Relaxed surfaces of InReFe2 (Cmcm)

Miller indices refer to the conventional cell with roughly a = 3.0 Å, b = 85.7 Å, c = 3.0 Å. A slab's termination, or an adsorbate's site, needn't be the most stable one. Unless it was free, the lattice is the bulk crystal's, which may come from another functional.

A (010) slab (12 Fe, 6 In and 6 Re atoms, net moment 32.8 μB), relaxed in r2SCAN:
24
Lattice="2.9953 0 0 0 2.9935 0 0 0 54.3591" pbc="T T F"
In 0 0.748 7.323
In 0 2.245 10.113
In 0 2.245 13.03
Re 1.498 0.748 15.068
Re 0 2.245 16.54
Fe 1.498 0.748 18.121
Fe 0 2.245 19.436
Fe 1.498 0.748 20.806
Fe 0 2.245 22.163
Fe 1.498 0.748 23.525
Fe 0 2.245 24.865
Re 1.498 0.748 26.427
Re 0 2.245 27.932
Fe 1.498 0.748 29.494
Fe 0 2.245 30.834
Fe 1.498 0.748 32.196
Fe 0 2.245 33.553
Fe 1.498 0.748 34.924
Fe 0 2.245 36.238
Re 1.498 0.748 37.819
Re 0 2.245 39.291
In 1.498 0.748 41.329
In 1.498 0.748 44.246
In 1.498 2.245 47.036

A (151) slab (60 Fe, 30 In and 30 Re atoms, net moment 164.6 μB), relaxed in r2SCAN with the first 52 atoms held:
120
Lattice="4.2347 0 0 -1.0618 43.1278 0 0 0 27.123" pbc="T T F"
Re 2.649 20.037 11.368
In 2.65 3.554 11.463
In 0.53 38.015 11.458
Re 0.532 21.531 11.553
Fe 2.649 23.08 11.744
In 2.65 6.474 11.824
Fe 0.532 24.411 11.909
Re 0.533 8.505 12.075
Fe 2.649 25.763 12.076
In 1.592 0.625 12.167
Fe 0.532 27.11 12.242
Re 2.65 9.964 12.255
Fe 0.533 11.533 12.45
Fe 2.649 28.47 12.411
Fe 2.65 12.839 12.611
Fe 0.532 29.776 12.572
Fe 0.533 14.199 12.779
Re 2.649 31.345 12.766
Fe 2.65 15.546 12.946
Re 0.532 32.804 12.947
In -0.528 40.683 12.854
Fe 0.533 16.898 13.113
In 2.649 34.834 13.198
Fe 2.65 18.228 13.278
Re 0.533 19.777 13.469
In 0.534 3.294 13.564
In 2.649 37.755 13.559
Re 2.65 21.271 13.654
Fe 0.533 22.82 13.845
In 0.534 6.214 13.925
Fe 2.65 24.151 14.01
Re 2.651 8.245 14.176
Fe 0.533 25.503 14.177
In 3.711 0.366 14.269
Fe 2.65 26.85 14.344
Re 0.534 9.704 14.357
Fe 0.533 28.21 14.512
Fe 2.651 11.273 14.551
Fe 0.534 12.579 14.712
Fe 2.65 29.516 14.673
Fe 2.651 13.939 14.881
Re 0.533 31.085 14.868
Fe 0.534 15.286 15.047
Re 2.65 32.544 15.048
In 1.591 40.423 14.956
Fe 2.651 16.638 15.214
In 0.533 34.575 15.299
Fe 0.534 17.969 15.379
Re 2.651 19.518 15.57
In 2.653 3.034 15.665
In 0.533 37.495 15.66
Re 0.534 21.011 15.755
In 2.65 8.193 6.536
In 2.662 5.48 7.565
Re 0.53 9.358 7.915
Re 2.646 10.628 8.153
Fe 0.528 12.147 8.264
Fe 2.646 13.416 8.535
Fe 0.531 14.753 8.71
Fe 2.649 16.106 8.859
Fe 0.532 17.458 9.023
In 2.632 1.546 9.095
Fe 2.649 18.806 9.082
In 0.532 3.804 9.175
Re 0.532 20.342 9.338
In 0.533 6.91 9.463
Re 2.649 21.744 9.517
In -0.544 42.485 9.533
Fe 0.532 23.296 9.641
Re 2.648 8.812 9.94
Fe 2.649 24.63 9.888
Fe 0.531 25.991 10.047
Re 0.531 10.277 10.234
Fe 2.648 27.362 10.234
Fe 2.648 11.829 10.377
Fe 0.531 28.741 10.402
Fe 0.531 13.115 10.543
Fe 2.647 30.051 10.45
In 1.599 40.58 10.519
Fe 2.649 14.489 10.739
Re 0.528 31.624 10.735
In 0.523 34.941 10.702
Fe 0.532 15.828 10.896
Re 2.644 32.945 10.893
Fe 2.65 17.199 11.036
Fe 0.532 18.512 11.192
Fe 2.651 22.537 15.931
Fe 0.533 23.85 16.087
Re 0.539 8.103 16.23
Fe 2.651 25.221 16.227
In 2.66 6.107 16.421
Re 2.655 9.425 16.388
Fe 0.534 26.56 16.384
In 1.584 0.469 16.604
Fe 2.652 27.933 16.58
Fe 0.536 10.998 16.673
Fe 2.652 12.308 16.721
Fe 0.535 29.22 16.746
Fe 0.535 13.687 16.889
Re 2.652 30.771 16.889
Fe 2.652 15.058 17.076
Fe 0.534 16.419 17.235
Re 0.535 32.237 17.183
Fe 2.651 17.753 17.482
Re 0.534 19.305 17.607
In 2.665 41.692 17.59
In 2.65 34.139 17.66
Re 2.651 20.707 17.785
In 2.651 37.245 17.948
Fe 0.534 22.243 18.041
In 0.551 39.502 18.028
Fe 2.651 23.59 18.1
Fe 0.534 24.942 18.264
Fe 2.652 26.295 18.413
Fe 0.537 27.633 18.588
Fe 2.655 28.902 18.859
Re 0.537 30.421 18.97
Re 2.653 31.691 19.208
In 0.521 35.569 19.558
In 0.533 32.855 20.587

A (041) slab (48 Fe, 24 In and 24 Re atoms, net moment 130.7 μB), relaxed in r2SCAN with the first 40 atoms held:
96
Lattice="2.9953 0 0 1.4976 43.2184 0 0 0 28.2518" pbc="T T F"
Fe 2.995 29.027 11.675
Re 1.498 19.101 11.798
Re 2.995 9.101 11.911
Re 2.995 32.049 12.098
In 1.498 42.923 12.108
Fe 1.498 22.138 12.223
Fe 2.995 11.97 12.312
Fe 1.498 24.815 12.597
Fe 2.995 14.671 12.69
Fe 1.498 27.516 12.975
Fe 2.995 17.348 13.064
Re 1.498 7.437 13.189
In 1.498 39.782 13.18
Re 1.498 30.385 13.377
Re 2.995 20.385 13.489
Fe 1.498 10.46 13.612
Fe 2.995 23.259 13.891
In 1.498 33.868 13.864
In 2.995 2.29 13.981
Fe 1.498 13.12 13.984
Fe 2.995 25.952 14.268
In 1.498 36.782 14.271
In 2.995 5.204 14.388
Fe 1.498 15.813 14.361
Fe 2.995 28.612 14.64
Re 1.498 18.687 14.763
Re 2.995 8.686 14.875
Re 2.995 31.634 15.063
In 1.498 42.508 15.072
Fe 1.498 21.723 15.188
Fe 2.995 11.556 15.277
Fe 1.498 24.4 15.562
Fe 2.995 14.257 15.654
Fe 1.498 27.101 15.94
Fe 2.995 16.934 16.029
In 1.498 39.367 16.144
Re 1.498 7.023 16.154
Re 1.498 29.971 16.341
Re 2.995 19.97 16.454
Fe 1.498 10.045 16.577
Re 1.498 8.628 7.334
Fe 1.498 11.23 7.59
In 2.995 3.226 7.914
In 2.995 6.248 8.07
Fe 1.498 13.829 8.237
Fe 1.498 16.59 8.648
In 2.995 0.229 8.999
Re 2.995 9.603 9.014
Re 1.498 19.398 9.139
Fe 2.995 12.347 9.389
Fe 1.498 22.623 9.391
Fe 2.995 15.038 9.792
Fe 1.498 25.329 9.791
Fe 1.498 28.016 10.061
In 1.498 40.281 10.144
Re 1.498 7.872 10.2
Fe 2.995 17.682 10.178
Re 2.995 20.893 10.458
Re 1.498 30.674 10.6
Fe 1.498 10.878 10.703
In 1.498 34.148 10.747
In 2.995 2.715 10.978
Fe 2.995 23.692 10.952
Fe 1.498 13.515 11.064
In 1.498 37.205 11.124
In 2.995 5.651 11.286
Fe 2.995 26.386 11.348
Fe 1.498 16.204 11.466
Fe 2.995 22.867 16.786
Fe 1.498 12.686 16.904
In 1.498 33.421 16.966
In 2.995 1.866 17.128
Fe 2.995 25.556 17.188
Fe 1.498 15.38 17.3
In 1.498 36.357 17.273
In 2.995 4.924 17.505
Fe 2.995 28.194 17.549
Re 2.995 8.397 17.652
Re 1.498 18.178 17.794
Fe 1.498 21.389 18.074
Re 2.995 31.2 18.052
In 1.498 42.009 18.108
Fe 2.995 11.055 18.191
Fe 2.995 13.743 18.461
Fe 1.498 24.034 18.46
Fe 2.995 16.448 18.861
Fe 1.498 26.725 18.863
Re 2.995 19.673 19.113
Re 1.498 29.469 19.238
In 1.498 38.843 19.253
Fe 2.995 22.481 19.603
Fe 2.995 25.242 20.014
In 1.498 32.824 20.182
In 1.498 35.845 20.337
Fe 2.995 27.842 20.662
Re 2.995 30.444 20.917

A (061) slab (48 Fe, 24 In and 24 Re atoms, net moment 133.4 μB), relaxed in r2SCAN with the first 48 atoms held:
96
Lattice="2.9953 0 0 1.4976 43.7337 0 0 0 29.1442" pbc="T T F"
In 2.995 2.519 11.793
Fe 2.995 17.605 11.9
Fe 1.498 25.086 11.94
Re 2.995 32.337 11.932
Fe 1.498 10.695 11.979
In 2.995 5.399 12.397
Fe 1.498 13.324 12.531
Re 2.995 20.606 12.529
Fe 1.498 27.755 12.5
In 1.498 43.186 12.679
Re 2.995 8.84 13.119
Fe 1.498 15.985 13.089
Fe 2.995 23.446 13.125
Re 1.498 30.591 13.095
In 1.498 39.979 13.535
Fe 2.995 11.676 13.714
Re 1.498 18.825 13.685
Fe 2.995 26.107 13.684
In 1.498 34.032 13.817
Fe 2.995 28.736 14.235
Re 1.498 7.094 14.282
Fe 2.995 14.345 14.274
Fe 1.498 21.826 14.315
In 1.498 36.912 14.421
In 2.995 1.904 14.723
Fe 2.995 16.99 14.829
Fe 1.498 10.08 14.909
Fe 1.498 24.471 14.87
Re 2.995 31.722 14.862
In 2.995 4.784 15.327
Fe 1.498 27.141 15.43
Fe 1.498 12.709 15.461
Re 2.995 19.991 15.459
In 1.498 42.571 15.609
Re 2.995 8.225 16.049
Fe 1.498 15.37 16.019
Re 1.498 29.976 16.025
Fe 2.995 22.831 16.055
In 1.498 39.364 16.465
Fe 2.995 11.061 16.644
Re 1.498 18.21 16.615
Fe 2.995 25.492 16.613
In 1.498 33.417 16.747
Re 1.498 6.479 17.212
Fe 2.995 13.73 17.204
Fe 1.498 21.211 17.244
Fe 2.995 28.121 17.165
In 1.498 36.297 17.351
Re 2.995 10.104 7.53
Fe 2.995 12.852 7.962
Re 1.498 8.361 8.444
Fe 2.995 15.445 8.562
In 2.995 3.071 8.776
Fe 1.498 11.346 9.123
Fe 2.995 18.109 9.087
In 2.995 6.029 9.236
In 2.995 0.099 9.632
Fe 1.498 13.921 9.686
Re 2.995 21.247 9.865
Re 2.995 9.428 10.223
Fe 1.498 16.577 10.204
Fe 2.995 23.937 10.234
In 1.498 40.575 10.548
Re 1.498 19.402 10.669
In 1.498 34.443 10.744
Fe 2.995 12.284 10.856
Fe 2.995 26.626 10.875
In 1.498 37.484 11.301
Re 1.498 7.672 11.371
Fe 2.995 14.956 11.397
Fe 1.498 22.467 11.447
Fe 2.995 29.348 11.439
Fe 1.498 9.468 17.705
Fe 2.995 16.349 17.697
Fe 1.498 23.86 17.747
In 2.995 1.332 17.843
Re 2.995 31.144 17.773
Fe 1.498 12.19 18.269
Fe 1.498 26.532 18.289
In 2.995 4.373 18.4
Re 2.995 19.414 18.475
In 1.498 41.975 18.596
Fe 1.498 14.879 18.91
Fe 2.995 22.239 18.94
Re 1.498 29.388 18.921
Re 1.498 17.569 19.279
Fe 2.995 24.895 19.459
In 1.498 38.717 19.512
In 1.498 32.787 19.909
Fe 2.995 27.47 20.022
Fe 1.498 20.707 20.057
In 1.498 35.745 20.368
Fe 1.498 23.372 20.583
Re 2.995 30.455 20.701
Fe 1.498 25.964 21.182
Re 1.498 28.712 21.615

A (130) slab (48 Fe, 24 In and 24 Re atoms, net moment 133.1 μB), relaxed in r2SCAN with the first 40 atoms held:
96
Lattice="2.9935 0 0 0 43.0369 0 0 0 27.168" pbc="T T F"
In 0.748 7.829 11.338
Re 2.245 21.317 11.428
In 0.748 4.903 11.646
Re 0.748 34.267 11.575
Fe 2.245 18.431 11.731
In 2.245 2.099 11.94
Fe 0.748 31.232 11.893
Fe 2.245 15.727 12.015
Fe 0.748 28.561 12.174
In 0.748 42.189 12.249
Fe 2.245 13.055 12.296
Fe 0.748 25.856 12.458
In 2.245 39.385 12.544
Re 2.245 10.02 12.614
Re 0.748 22.971 12.761
In 2.245 36.458 12.851
Fe 0.748 19.921 13.081
Re 2.245 32.961 13.218
Fe 0.748 17.233 13.363
Fe 2.245 30.08 13.52
Fe 0.748 14.521 13.648
Fe 2.245 27.367 13.805
Re 0.748 11.639 13.95
Fe 2.245 24.679 14.087
In 0.748 8.142 14.317
Re 2.245 21.63 14.407
In 0.748 5.215 14.624
Re 0.748 34.58 14.554
Fe 2.245 18.744 14.71
In 2.245 2.411 14.919
Fe 0.748 31.545 14.872
Fe 2.245 16.04 14.994
Fe 0.748 28.874 15.153
In 0.748 42.502 15.228
Fe 2.245 13.368 15.275
Fe 0.748 26.169 15.437
In 2.245 39.698 15.522
Re 2.245 10.333 15.593
Re 0.748 23.283 15.74
In 2.245 36.771 15.83
Re 2.245 32.219 7.503
Fe 2.245 29.463 7.663
Fe 2.245 26.838 8.013
In 0.748 7.784 8.243
Fe 2.245 24.16 8.278
In 0.748 4.747 8.522
Re 0.748 33.868 8.585
Re 2.245 20.956 8.715
Fe 2.245 18.233 8.811
In 2.245 1.888 8.875
Fe 0.748 30.845 8.981
Fe 2.245 15.526 9.175
In 0.748 41.932 9.194
Fe 0.748 28.239 9.287
Fe 2.245 12.802 9.454
In 2.245 39.093 9.467
Fe 0.748 25.554 9.559
In 2.245 36.102 9.613
Re 2.245 9.711 9.731
Re 0.748 22.71 9.709
Fe 0.748 19.578 10.161
Re 2.245 32.64 10.258
Fe 0.748 16.937 10.419
Fe 2.245 29.756 10.616
Fe 0.748 14.215 10.687
Re 0.748 11.334 10.938
Fe 2.245 27.048 10.888
Fe 2.245 24.354 11.161
Fe 0.748 20.247 16.007
Re 2.245 33.266 16.23
Fe 0.748 17.552 16.28
Fe 2.245 30.385 16.482
Fe 0.748 14.844 16.552
Fe 2.245 27.663 16.749
Re 0.748 11.96 16.91
Fe 2.245 25.022 17.007
Re 0.748 34.889 17.437
Re 2.245 21.89 17.459
In 0.748 8.499 17.555
Fe 2.245 19.047 17.609
In 0.748 5.508 17.701
Fe 0.748 31.798 17.714
Fe 2.245 16.361 17.881
In 2.245 2.668 17.974
Fe 0.748 29.074 17.993
Fe 2.245 13.755 18.187
In 0.748 42.713 18.293
Fe 0.748 26.368 18.357
Re 0.748 23.644 18.453
Re 2.245 10.733 18.584
In 2.245 39.853 18.646
Fe 0.748 20.441 18.89
In 2.245 36.817 18.926
Fe 0.748 17.763 19.155
Fe 0.748 15.137 19.505
Re 0.748 12.381 19.665
